Relaxed structures from a DFT study of SiCl3OCH(CH3)2 adsorbed on Si-terminated C49-TiSi2(021) (axes a < c < b)

They can include metastable forms and reference structures, such as a clean host or a free molecule. Learned potentials proposed many of the starting structures, and made any amorphous part.

A slab (C3Cl3H7OSi61Ti30), relaxed in rev-vdW-DF2 with the first 50 atoms held:
105
Lattice="11.7086 0 0 -1.6479 11.592 0 0 0 27.5" pbc="T T F"
Si 1.822 2.099 6
Si 10.859 4.418 6
Si 8.188 6.736 6
Si 5.517 9.055 6
Si 2.845 11.373 6
Si 8.806 2.053 6.371
Si 6.135 4.371 6.371
Si 3.464 6.689 6.371
Si 0.793 9.008 6.371
Si 9.83 11.326 6.371
Ti 7.108 0.096 7.026
Ti 4.437 2.414 7.026
Ti 1.766 4.732 7.026
Ti -0.906 7.051 7.026
Ti 8.132 9.369 7.026
Ti 11.299 2.226 7.299
Ti 8.627 4.544 7.299
Ti 5.956 6.863 7.299
Ti 3.285 9.181 7.299
Ti 0.614 11.499 7.299
Si 9.6 0.269 7.954
Si 6.929 2.587 7.954
Si 4.258 4.906 7.954
Si 1.586 7.224 7.954
Si -1.085 9.543 7.954
Si 4.876 0.222 8.325
Si 2.205 2.541 8.325
Si -0.466 4.859 8.325
Si 8.571 7.177 8.325
Si 5.9 9.496 8.325
Si 0.732 0.844 9.162
Si 9.77 3.162 9.162
Si 7.098 5.481 9.162
Si 4.427 7.799 9.162
Si 1.756 10.117 9.162
Si 7.717 0.797 9.533
Si 5.045 3.115 9.533
Si 2.374 5.434 9.533
Si -0.297 7.752 9.533
Si 8.74 10.07 9.533
Ti 3.347 1.158 10.188
Ti 0.676 3.477 10.188
Ti 9.713 5.795 10.188
Ti 7.042 8.114 10.188
Ti 4.371 10.432 10.188
Ti 10.209 0.97 10.46
Ti 7.538 3.289 10.46
Ti 4.866 5.607 10.46
Ti 2.195 7.926 10.46
Ti -0.476 10.244 10.46
Si 5.845 1.337 11.135
Si 3.172 3.656 11.134
Si 0.501 5.975 11.135
Si 9.539 8.291 11.135
Si 6.867 10.611 11.136
Si 1.149 1.323 11.516
Si 10.185 3.642 11.516
Si 7.514 5.961 11.517
Si 4.843 8.279 11.517
Si 2.172 10.597 11.516
Si 8.715 1.947 12.327
Si 6.044 4.266 12.328
Si 3.373 6.585 12.327
Si 0.7 8.902 12.319
Si 9.74 11.222 12.33
Si 3.926 1.826 12.808
Si 1.252 4.145 12.809
Si 10.29 6.46 12.815
Si 7.621 8.779 12.811
Si 4.949 11.096 12.816
Ti 11.251 2.171 13.338
Ti 8.578 4.488 13.338
Ti 5.907 6.808 13.34
Ti 3.234 9.125 13.338
Ti 0.568 11.441 13.34
Ti 6.461 2.047 13.614
Ti 3.788 4.367 13.612
Ti 1.117 6.687 13.614
Ti 10.156 9.002 13.613
Ti 7.485 11.321 13.616
Si 4.79 0.133 14.359
Si 2.119 2.447 14.354
Si -0.547 4.762 14.369
Si 8.489 7.083 14.368
Si 5.824 9.396 14.366
Si 8.887 2.145 14.644
Si 6.213 4.462 14.645
Si 3.54 6.781 14.645
Si 0.866 9.093 14.637
Si 9.914 11.418 14.648
H 3.123 0.187 16.994
H 3.878 2.565 17.144
H 1.359 1.929 17.361
Cl 3.611 9.505 17.592
H 5.102 1.448 17.802
C 3.06 0.741 17.952
C 4.091 1.853 17.956
Cl 0.411 8.854 18.087
H 0.928 0.387 18.154
C 1.638 1.228 18.163
H 4.065 2.39 18.915
Si 2.036 9.841 18.872
O 1.743 11.417 19.045
H 1.554 1.748 19.128
Cl 2.468 9.086 20.706

A slab (C3Cl3H7OSi61Ti30), relaxed in rev-vdW-DF2 with the first 50 atoms held:
105
Lattice="11.7086 0 0 -1.6479 11.592 0 0 0 27.5" pbc="T T F"
Si 1.822 2.099 6
Si 10.859 4.418 6
Si 8.188 6.736 6
Si 5.517 9.055 6
Si 2.845 11.373 6
Si 8.806 2.053 6.371
Si 6.135 4.371 6.371
Si 3.464 6.689 6.371
Si 0.793 9.008 6.371
Si 9.83 11.326 6.371
Ti 7.108 0.096 7.026
Ti 4.437 2.414 7.026
Ti 1.766 4.732 7.026
Ti -0.906 7.051 7.026
Ti 8.132 9.369 7.026
Ti 11.299 2.226 7.299
Ti 8.627 4.544 7.299
Ti 5.956 6.863 7.299
Ti 3.285 9.181 7.299
Ti 0.614 11.499 7.299
Si 9.6 0.269 7.954
Si 6.929 2.587 7.954
Si 4.258 4.906 7.954
Si 1.586 7.224 7.954
Si -1.085 9.543 7.954
Si 4.876 0.222 8.325
Si 2.205 2.541 8.325
Si -0.466 4.859 8.325
Si 8.571 7.177 8.325
Si 5.9 9.496 8.325
Si 0.732 0.844 9.162
Si 9.77 3.162 9.162
Si 7.098 5.481 9.162
Si 4.427 7.799 9.162
Si 1.756 10.117 9.162
Si 7.717 0.797 9.533
Si 5.045 3.115 9.533
Si 2.374 5.434 9.533
Si -0.297 7.752 9.533
Si 8.74 10.07 9.533
Ti 3.347 1.158 10.188
Ti 0.676 3.477 10.188
Ti 9.713 5.795 10.188
Ti 7.042 8.114 10.188
Ti 4.371 10.432 10.188
Ti 10.209 0.97 10.46
Ti 7.538 3.289 10.46
Ti 4.866 5.607 10.46
Ti 2.195 7.926 10.46
Ti -0.476 10.244 10.46
Si 5.843 1.337 11.134
Si 3.172 3.656 11.135
Si 0.501 5.974 11.136
Si 9.539 8.292 11.137
Si 6.869 10.61 11.135
Si 1.148 1.323 11.516
Si 10.187 3.642 11.516
Si 7.514 5.961 11.516
Si 4.843 8.279 11.516
Si 2.172 10.597 11.515
Si 8.716 1.947 12.326
Si 6.044 4.266 12.326
Si 3.373 6.583 12.325
Si 0.7 8.902 12.323
Si 9.739 11.221 12.328
Si 3.924 1.826 12.812
Si 1.254 4.142 12.814
Si 10.291 6.461 12.815
Si 7.618 8.78 12.815
Si 4.952 11.097 12.807
Ti 11.252 2.17 13.339
Ti 8.579 4.489 13.338
Ti 5.907 6.808 13.339
Ti 3.236 9.127 13.337
Ti 0.565 11.442 13.336
Ti 6.46 2.047 13.609
Ti 3.791 4.365 13.615
Ti 1.119 6.685 13.615
Ti 10.155 9.004 13.617
Ti 7.484 11.322 13.613
Si 4.796 0.122 14.352
Si 2.123 2.447 14.369
Si -0.548 4.764 14.368
Si 8.487 7.082 14.368
Si 5.816 9.403 14.37
Si 8.89 2.146 14.64
Si 6.215 4.463 14.643
Si 3.543 6.779 14.641
Si 0.871 9.096 14.641
Si 9.91 11.418 14.645
H 4.4 11.549 16.997
H 7.048 2.238 17.26
H 8.504 0.076 17.428
Cl 2.82 0.01 17.689
Cl 2.948 8.817 17.711
H 5.368 2.186 17.851
C 6.431 0.3 17.978
C 6.387 1.815 18.032
H 6.141 10.213 18.165
C 6.165 11.311 18.208
Si 2.555 10.535 18.774
H 6.726 2.171 19.016
O 3.902 11.381 19.03
H 8.199 0.028 19.19
Cl 1.773 10.053 20.585

A slab (C3Cl3H7OSi61Ti30), relaxed in rev-vdW-DF2 with the first 50 atoms held:
105
Lattice="11.7086 0 0 -1.6479 11.592 0 0 0 27.5" pbc="T T F"
Si 1.822 2.099 6
Si 10.859 4.418 6
Si 8.188 6.736 6
Si 5.517 9.055 6
Si 2.845 11.373 6
Si 8.806 2.053 6.371
Si 6.135 4.371 6.371
Si 3.464 6.689 6.371
Si 0.793 9.008 6.371
Si 9.83 11.326 6.371
Ti 7.108 0.096 7.026
Ti 4.437 2.414 7.026
Ti 1.766 4.732 7.026
Ti -0.906 7.051 7.026
Ti 8.132 9.369 7.026
Ti 11.299 2.226 7.299
Ti 8.627 4.544 7.299
Ti 5.956 6.863 7.299
Ti 3.285 9.181 7.299
Ti 0.614 11.499 7.299
Si 9.6 0.269 7.954
Si 6.929 2.587 7.954
Si 4.258 4.906 7.954
Si 1.586 7.224 7.954
Si -1.085 9.543 7.954
Si 4.876 0.222 8.325
Si 2.205 2.541 8.325
Si -0.466 4.859 8.325
Si 8.571 7.177 8.325
Si 5.9 9.496 8.325
Si 0.732 0.844 9.162
Si 9.77 3.162 9.162
Si 7.098 5.481 9.162
Si 4.427 7.799 9.162
Si 1.756 10.117 9.162
Si 7.717 0.797 9.533
Si 5.045 3.115 9.533
Si 2.374 5.434 9.533
Si -0.297 7.752 9.533
Si 8.74 10.07 9.533
Ti 3.347 1.158 10.188
Ti 0.676 3.477 10.188
Ti 9.713 5.795 10.188
Ti 7.042 8.114 10.188
Ti 4.371 10.432 10.188
Ti 10.209 0.97 10.46
Ti 7.538 3.289 10.46
Ti 4.866 5.607 10.46
Ti 2.195 7.926 10.46
Ti -0.476 10.244 10.46
Si 5.843 1.338 11.136
Si 3.173 3.655 11.136
Si 0.501 5.974 11.136
Si 9.539 8.291 11.135
Si 6.867 10.612 11.133
Si 1.149 1.324 11.517
Si 10.187 3.642 11.517
Si 7.515 5.96 11.515
Si 4.843 8.279 11.515
Si 2.172 10.597 11.516
Si 8.716 1.948 12.327
Si 6.043 4.266 12.326
Si 3.373 6.585 12.328
Si 0.702 8.903 12.327
Si 9.739 11.222 12.328
Si 3.925 1.824 12.816
Si 1.255 4.143 12.81
Si 10.294 6.459 12.817
Si 7.619 8.783 12.805
Si 4.947 11.101 12.81
Ti 11.251 2.171 13.34
Ti 8.58 4.489 13.336
Ti 5.909 6.807 13.335
Ti 3.237 9.127 13.337
Ti 0.565 11.445 13.339
Ti 6.462 2.05 13.617
Ti 3.789 4.367 13.616
Ti 1.119 6.685 13.616
Ti 10.154 9.003 13.614
Ti 7.484 11.322 13.612
Si 8.478 7.084 14.349
Si 4.796 0.125 14.369
Si 2.121 2.447 14.367
Si -0.541 4.759 14.368
Si 5.813 9.401 14.355
Si 8.887 2.143 14.644
Si 6.213 4.466 14.643
Si 3.545 6.783 14.645
Si 0.874 9.101 14.643
Si 9.909 11.416 14.645
H 7.617 7.791 16.977
H 5.192 8.31 17.334
H 7.005 10.18 17.381
Cl 8.505 4.724 17.63
Cl -0.995 7.18 17.7
H 5.614 6.689 17.951
C 7.245 8.119 17.968
H 8.615 9.795 18.046
C 5.774 7.767 18.095
C 7.538 9.596 18.148
Si 9.162 6.331 18.739
O 7.969 7.385 19.006
H 5.4 8.049 19.09
H 7.208 9.932 19.142
Cl 9.817 5.678 20.547

A slab (C3Cl3H7OSi61Ti30), relaxed in rev-vdW-DF2 with the first 50 atoms held:
105
Lattice="11.7086 0 0 -1.6479 11.592 0 0 0 27.5" pbc="T T F"
Si 1.822 2.099 6
Si 10.859 4.418 6
Si 8.188 6.736 6
Si 5.517 9.055 6
Si 2.845 11.373 6
Si 8.806 2.053 6.371
Si 6.135 4.371 6.371
Si 3.464 6.689 6.371
Si 0.793 9.008 6.371
Si 9.83 11.326 6.371
Ti 7.108 0.096 7.026
Ti 4.437 2.414 7.026
Ti 1.766 4.732 7.026
Ti -0.906 7.051 7.026
Ti 8.132 9.369 7.026
Ti 11.299 2.226 7.299
Ti 8.627 4.544 7.299
Ti 5.956 6.863 7.299
Ti 3.285 9.181 7.299
Ti 0.614 11.499 7.299
Si 9.6 0.269 7.954
Si 6.929 2.587 7.954
Si 4.258 4.906 7.954
Si 1.586 7.224 7.954
Si -1.085 9.543 7.954
Si 4.876 0.222 8.325
Si 2.205 2.541 8.325
Si -0.466 4.859 8.325
Si 8.571 7.177 8.325
Si 5.9 9.496 8.325
Si 0.732 0.844 9.162
Si 9.77 3.162 9.162
Si 7.098 5.481 9.162
Si 4.427 7.799 9.162
Si 1.756 10.117 9.162
Si 7.717 0.797 9.533
Si 5.045 3.115 9.533
Si 2.374 5.434 9.533
Si -0.297 7.752 9.533
Si 8.74 10.07 9.533
Ti 3.347 1.158 10.188
Ti 0.676 3.477 10.188
Ti 9.713 5.795 10.188
Ti 7.042 8.114 10.188
Ti 4.371 10.432 10.188
Ti 10.209 0.97 10.46
Ti 7.538 3.289 10.46
Ti 4.866 5.607 10.46
Ti 2.195 7.926 10.46
Ti -0.476 10.244 10.46
Si 5.844 1.338 11.136
Si 3.174 3.655 11.136
Si 0.501 5.974 11.136
Si 9.539 8.291 11.135
Si 6.867 10.612 11.134
Si 1.149 1.324 11.516
Si 10.188 3.642 11.517
Si 7.515 5.96 11.515
Si 4.843 8.279 11.515
Si 2.172 10.597 11.516
Si 8.716 1.948 12.326
Si 6.044 4.266 12.326
Si 3.373 6.585 12.328
Si 0.702 8.903 12.327
Si 9.739 11.222 12.328
Si 3.925 1.824 12.816
Si 1.256 4.143 12.809
Si 10.295 6.459 12.816
Si 7.619 8.783 12.806
Si 4.948 11.1 12.81
Ti 11.251 2.171 13.34
Ti 8.58 4.489 13.336
Ti 5.909 6.807 13.335
Ti 3.238 9.126 13.337
Ti 0.565 11.445 13.339
Ti 6.462 2.049 13.616
Ti 3.789 4.367 13.616
Ti 1.119 6.685 13.615
Ti 10.155 9.003 13.613
Ti 7.484 11.321 13.612
Si 8.48 7.083 14.348
Si 4.796 0.125 14.368
Si 2.121 2.447 14.367
Si -0.541 4.758 14.367
Si 5.814 9.402 14.358
Si 8.887 2.143 14.644
Si 6.214 4.465 14.643
Si 3.545 6.783 14.645
Si 0.874 9.101 14.642
Si 9.909 11.416 14.646
H 7.81 7.846 16.991
H 5.34 8.176 17.276
H 7.018 10.163 17.477
Cl 8.626 4.709 17.623
Cl -0.866 7.16 17.679
H 5.855 6.559 17.83
C 5.932 7.638 18.032
C 7.378 8.098 17.981
C 7.559 9.582 18.239
H 8.622 9.858 18.195
Si 9.3 6.31 18.732
O 8.117 7.37 19.012
H 5.503 7.842 19.024
H 7.165 9.846 19.232
Cl 9.968 5.648 20.531

A slab (C3Cl3H7OSi61Ti30), relaxed in rev-vdW-DF2 with the first 50 atoms held:
105
Lattice="11.7086 0 0 -1.6479 11.592 0 0 0 27.5" pbc="T T F"
Si 1.822 2.099 6
Si 10.859 4.418 6
Si 8.188 6.736 6
Si 5.517 9.055 6
Si 2.845 11.373 6
Si 8.806 2.053 6.371
Si 6.135 4.371 6.371
Si 3.464 6.689 6.371
Si 0.793 9.008 6.371
Si 9.83 11.326 6.371
Ti 7.108 0.096 7.026
Ti 4.437 2.414 7.026
Ti 1.766 4.732 7.026
Ti -0.906 7.051 7.026
Ti 8.132 9.369 7.026
Ti 11.299 2.226 7.299
Ti 8.627 4.544 7.299
Ti 5.956 6.863 7.299
Ti 3.285 9.181 7.299
Ti 0.614 11.499 7.299
Si 9.6 0.269 7.954
Si 6.929 2.587 7.954
Si 4.258 4.906 7.954
Si 1.586 7.224 7.954
Si -1.085 9.543 7.954
Si 4.876 0.222 8.325
Si 2.205 2.541 8.325
Si -0.466 4.859 8.325
Si 8.571 7.177 8.325
Si 5.9 9.496 8.325
Si 0.732 0.844 9.162
Si 9.77 3.162 9.162
Si 7.098 5.481 9.162
Si 4.427 7.799 9.162
Si 1.756 10.117 9.162
Si 7.717 0.797 9.533
Si 5.045 3.115 9.533
Si 2.374 5.434 9.533
Si -0.297 7.752 9.533
Si 8.74 10.07 9.533
Ti 3.347 1.158 10.188
Ti 0.676 3.477 10.188
Ti 9.713 5.795 10.188
Ti 7.042 8.114 10.188
Ti 4.371 10.432 10.188
Ti 10.209 0.97 10.46
Ti 7.538 3.289 10.46
Ti 4.866 5.607 10.46
Ti 2.195 7.926 10.46
Ti -0.476 10.244 10.46
Si 5.843 1.339 11.133
Si 3.172 3.657 11.136
Si 0.502 5.973 11.136
Si 9.539 8.292 11.136
Si 6.868 10.61 11.135
Si 1.148 1.324 11.516
Si 10.186 3.642 11.517
Si 7.516 5.961 11.517
Si 4.844 8.279 11.515
Si 2.172 10.597 11.515
Si 8.716 1.948 12.328
Si 6.045 4.267 12.327
Si 3.372 6.584 12.325
Si 0.702 8.904 12.329
Si 9.739 11.221 12.327
Si 3.924 1.828 12.809
Si 1.254 4.143 12.816
Si 10.293 6.462 12.81
Si 7.622 8.778 12.818
Si 4.948 11.102 12.805
Ti 11.251 2.171 13.339
Ti 8.58 4.49 13.34
Ti 5.908 6.807 13.336
Ti 3.238 9.126 13.335
Ti 0.566 11.445 13.337
Ti 6.461 2.048 13.612
Ti 3.791 4.369 13.617
Ti 1.118 6.686 13.616
Ti 10.157 9.004 13.616
Ti 7.483 11.322 13.613
Si 5.806 9.403 14.35
Si 4.79 0.129 14.355
Si 2.125 2.444 14.369
Si -0.55 4.766 14.367
Si 8.496 7.077 14.368
Si 8.886 2.142 14.645
Si 6.216 4.462 14.645
Si 3.542 6.785 14.642
Si 0.875 9.102 14.646
Si 9.912 11.42 14.643
H 5.018 10.288 16.981
H 2.6 10.846 17.34
H 6.09 1.092 17.398
Cl 5.753 7.172 17.644
Cl 8.08 9.517 17.683
H 2.995 9.214 17.948
C 4.649 10.617 17.973
H 7.694 0.679 18.062
C 3.173 10.289 18.098
C 6.614 0.496 18.161
Si 6.496 8.752 18.739
O 5.361 9.866 19.009
H 2.804 10.571 19.095
H 6.289 0.831 19.157
Cl 7.13 8.074 20.545
